Relaxed structures: P-3m1 SiTe2(01-11) on Pnma GdAlO3(100)

4 cells of SiTe2(01-11) on 3 of GdAlO3(100), with [2-1-10] along [010]; the film is strained by +3.8% and −2.2% in the plane and +0.4% along its normal. The learned potential PET-MAD placed the film on the substrate, for up to three pairs of terminations. DFT then relaxed up to 6 Å on each side of the interface, with the rest of the substrate held and the rest of the film rigid, and the same atoms of each slab alone.

The interface (42 Al, 42 Gd, 126 O, 16 Si and 32 Te atoms), relaxed in r2SCAN+rVV10:
258
Lattice="0 7.4027 0 -15.6431 0 0 0 0 44.8" pbc="T T F"
O -12.083 0.119 7.165
O -6.869 0.119 7.165
O -1.654 0.119 7.165
O -12.084 3.584 7.162
O -6.869 3.584 7.162
O -1.655 3.584 7.162
Gd -12.871 5.554 7.845
Gd -7.657 5.554 7.845
Gd -2.443 5.554 7.845
O -15.207 1.851 7.896
O -9.993 1.851 7.896
O -4.779 1.851 7.896
O -10.661 5.552 8.119
O -5.447 5.552 8.119
O -0.232 5.552 8.119
Al -10.553 0.094 8.163
Al -5.338 0.094 8.163
Al -0.124 0.094 8.163
Gd -12.998 1.854 8.222
Gd -7.784 1.854 8.222
Gd -2.57 1.854 8.222
Al -10.554 3.608 8.162
Al -5.339 3.608 8.162
Al -0.125 3.608 8.162
O -14.134 3.995 9.106
O -8.92 3.995 9.106
O -3.705 3.995 9.106
O -14.133 7.107 9.107
O -8.919 7.107 9.107
O -3.705 7.107 9.107
O -11.48 0.312 9.709
O -6.265 0.312 9.709
O -1.051 0.312 9.709
O -11.482 3.387 9.707
O -6.267 3.387 9.707
O -1.053 3.387 9.707
Gd -15.53 5.552 10.443
Gd -10.316 5.552 10.443
Gd -5.101 5.552 10.443
O -13.471 1.851 10.603
O -8.257 1.851 10.603
O -3.042 1.851 10.603
Al -13.039 0.015 10.698
Al -7.825 0.015 10.698
Al -2.61 0.015 10.698
Al -13.039 3.687 10.699
Al -7.824 3.687 10.699
Al -2.61 3.687 10.699
O -12.616 5.552 10.78
O -7.402 5.552 10.78
O -2.187 5.552 10.78
Gd -10.472 1.851 11.004
Gd -5.258 1.851 11.004
Gd -0.043 1.851 11.004
O -14.545 4.015 11.817
O -9.33 4.015 11.817
O -4.116 4.015 11.817
O -14.545 7.088 11.817
O -9.33 7.088 11.817
O -4.116 7.088 11.817
O -11.966 0.315 12.27
O -6.751 0.315 12.27
O -1.537 0.315 12.27
O -11.965 3.385 12.268
O -6.75 3.385 12.268
O -1.536 3.385 12.268
Gd -13.086 5.552 13.134
Gd -7.871 5.552 13.134
Gd -2.657 5.552 13.134
Al -10.429 0 13.35
Al -5.214 0 13.35
Al 0 0 13.35
O -15.246 1.851 13.268
O -10.032 1.851 13.268
O -4.817 1.851 13.268
Al -10.429 3.701 13.35
Al -5.214 3.701 13.35
Al 0 3.701 13.35
O -10.826 5.552 13.432
O -5.611 5.552 13.432
O -0.397 5.552 13.432
Gd -12.986 1.851 13.565
Gd -7.772 1.851 13.565
Gd -2.557 1.851 13.565
O -14.154 4.001 14.48
O -8.94 4.001 14.48
O -3.725 4.001 14.48
O -14.154 7.103 14.48
O -8.94 7.103 14.48
O -3.725 7.103 14.48
O -11.547 0.3 14.859
O -6.332 0.3 14.859
O -1.118 0.3 14.859
O -11.547 3.401 14.859
O -6.332 3.401 14.859
O -1.118 3.401 14.859
Gd -15.593 5.552 15.774
Gd -10.379 5.552 15.774
Gd -5.165 5.552 15.774
O -13.433 1.851 15.907
O -8.218 1.851 15.907
O -3.004 1.851 15.907
Al -13.036 0 15.989
Al -7.822 0 15.989
Al -2.607 0 15.989
Al -13.036 3.701 15.989
Al -7.822 3.701 15.989
Al -2.607 3.701 15.989
O -12.639 5.552 16.071
O -7.425 5.552 16.071
O -2.21 5.552 16.071
Gd -10.478 1.851 16.204
Gd -5.264 1.851 16.204
Gd -0.05 1.851 16.204
O -14.525 4.001 17.119
O -9.311 4.001 17.119
O -4.096 4.001 17.119
O -14.525 7.103 17.119
O -9.311 7.103 17.119
O -4.096 7.103 17.119
O -11.918 0.3 17.498
O -6.703 0.3 17.498
O -1.489 0.3 17.498
O -11.918 3.401 17.498
O -6.703 3.401 17.498
O -1.489 3.401 17.498
Gd -13.086 5.552 18.413
Gd -7.871 5.552 18.413
Gd -2.657 5.552 18.413
O -15.246 1.851 18.546
O -10.032 1.851 18.546
O -4.817 1.851 18.546
Al -10.429 0 18.628
Al -5.214 0 18.628
Al 0 0 18.628
Al -10.429 3.701 18.628
Al -5.214 3.701 18.628
Al 0 3.701 18.628
O -10.826 5.552 18.71
O -5.611 5.552 18.71
O -0.397 5.552 18.71
Gd -12.986 1.851 18.843
Gd -7.772 1.851 18.843
Gd -2.557 1.851 18.843
O -14.142 3.994 19.745
O -8.923 3.997 19.733
O -3.699 4.004 19.73
O -14.143 7.111 19.75
O -8.922 7.115 19.733
O -3.701 7.096 19.734
O -11.549 0.308 20.165
O -6.316 0.286 20.17
O -1.104 0.264 20.177
O -11.552 3.389 20.168
O -6.315 3.424 20.171
O -1.099 3.425 20.184
Gd -15.64 5.55 21.006
Gd -10.339 5.565 21.014
Gd -5.184 5.555 21.009
O -13.434 1.848 21.249
O -2.998 1.848 21.151
O -8.167 1.859 21.167
Al -7.803 0.011 21.306
Al -2.63 0.007 21.306
Al -13.044 3.696 21.256
Al -7.803 3.708 21.305
Al -2.633 3.69 21.298
O -12.617 5.544 21.345
Al -13.035 7.4 21.268
O -2.229 5.547 21.406
O -7.449 5.561 21.389
Gd -0.119 1.828 21.519
Gd -10.421 1.854 21.493
Gd -5.308 1.855 21.566
O -9.37 3.949 22.271
O -4.159 3.965 22.303
O -4.158 7.141 22.309
O -9.367 7.183 22.279
O -14.541 4.001 22.355
O -14.526 7.062 22.356
O -11.973 0.257 22.928
O -6.728 0.315 22.908
O -1.536 0.335 22.906
O -1.555 3.337 22.907
O -6.733 3.409 22.907
O -11.983 3.465 22.959
Gd -12.969 5.521 23.642
Al -0.021 3.779 23.739
O -15.293 1.793 23.815
O -10.167 1.881 23.817
Al -10.273 3.785 23.833
Al -5.107 3.775 23.835
Gd -7.853 5.582 23.801
Gd -2.739 5.571 23.795
Al -15.603 7.307 23.779
Al -5.104 7.35 23.842
O -10.755 5.577 23.887
O -0.482 5.556 23.948
Al -10.286 7.373 23.852
O -4.995 1.861 23.96
O -5.598 5.561 23.984
Gd -13.074 1.846 24.122
Gd -7.91 1.876 24.396
Gd -2.737 1.867 24.549
O -8.822 3.869 24.87
O -3.648 3.863 24.901
O -14.069 7.137 24.943
O -8.811 7.301 24.859
O -3.637 7.272 24.9
O -14.351 3.903 24.974
Si -14.637 3.989 26.621
Si -13.615 6.921 26.55
Te -11.856 1.175 26.91
Te -12.233 4.736 26.981
Te -0.585 2.21 27.21
Te -7.285 5.794 27.305
Te -0.178 6.102 27.445
Te -7.96 2.261 27.62
Te -4.209 1.839 27.828
Si -5.732 3.96 28.239
Si -6.328 0.51 28.294
Te -3.575 5.462 28.433
Te -13.623 2.841 30.31
Te -13.619 6.558 30.377
Te -6.147 0.213 30.83
Te -6.127 3.898 30.777
Si -4.099 5.811 30.991
Si -4.158 2.12 31.114
Te -2.212 0.281 31.21
Te -9.835 5.418 31.226
Si -12.202 1.013 31.267
Te -9.828 1.712 31.289
Te -2.193 3.948 31.255
Si -12.201 4.685 31.255
Te -12.314 0.371 33.73
Te -4.493 2.222 33.73
Te -12.314 4.072 33.73
Te -4.493 5.923 33.73
Si -2.603 0.404 33.959
Si -10.424 2.255 33.959
Si -2.603 4.105 33.959
Si -10.424 5.956 33.959
Te -8.288 0.198 34.072
Te -0.466 2.049 34.072
Te -8.288 3.899 34.072
Te -0.466 5.75 34.072
Si -0.476 1.438 36.536
Si -8.298 3.289 36.536
Si -0.476 5.139 36.536
Si -8.298 6.99 36.536
Te -2.908 0.817 36.732
Te -10.73 2.668 36.732
Te -2.908 4.519 36.732
Te -10.73 6.369 36.732
Te -6.988 1.434 37.615
Te -14.81 3.284 37.615
Te -6.988 5.135 37.615
Te -14.81 6.986 37.615

The strained slab of P-3m1 SiTe2(01-11) alone (16 Si and 32 Te atoms), relaxed in r2SCAN+rVV10:
48
Lattice="0 7.4027 0 -15.6431 0 0 0 0 24" pbc="T T F"
Te -15.221 0.985 6.876
Te -7.4 2.837 6.876
Te -15.221 4.686 6.876
Te -7.4 6.538 6.876
Te -3.694 1.682 7.846
Te -11.514 3.531 7.846
Te -3.694 5.383 7.846
Te -11.515 7.232 7.846
Si -6.079 0.982 7.936
Si -13.9 2.831 7.936
Si -6.079 4.684 7.936
Si -13.9 6.532 7.936
Te -6.179 0.448 10.417
Te -14 2.298 10.417
Te -6.179 4.149 10.417
Te -14 5.999 10.417
Si -11.953 0.375 10.516
Si -4.132 2.227 10.516
Si -11.953 4.077 10.516
Si -4.132 5.928 10.516
Te -2.221 0.355 10.798
Te -10.041 2.205 10.798
Te -2.221 4.056 10.798
Te -10.041 5.907 10.798
Te -12.368 0.426 13.253
Te -4.546 2.276 13.253
Te -12.368 4.127 13.253
Te -4.546 5.978 13.253
Si -2.656 0.459 13.482
Si -10.478 2.309 13.482
Si -2.656 4.16 13.482
Si -10.478 6.011 13.482
Te -8.341 0.253 13.596
Te -0.52 2.103 13.596
Te -8.341 3.954 13.596
Te -0.52 5.805 13.596
Si -0.53 1.493 16.06
Si -8.351 3.343 16.06
Si -0.53 5.194 16.06
Si -8.351 7.045 16.06
Te -2.961 0.872 16.256
Te -10.783 2.723 16.256
Te -2.961 4.573 16.256
Te -10.783 6.424 16.256
Te -7.042 1.488 17.139
Te -14.863 3.339 17.139
Te -7.042 5.19 17.139
Te -14.863 7.04 17.139
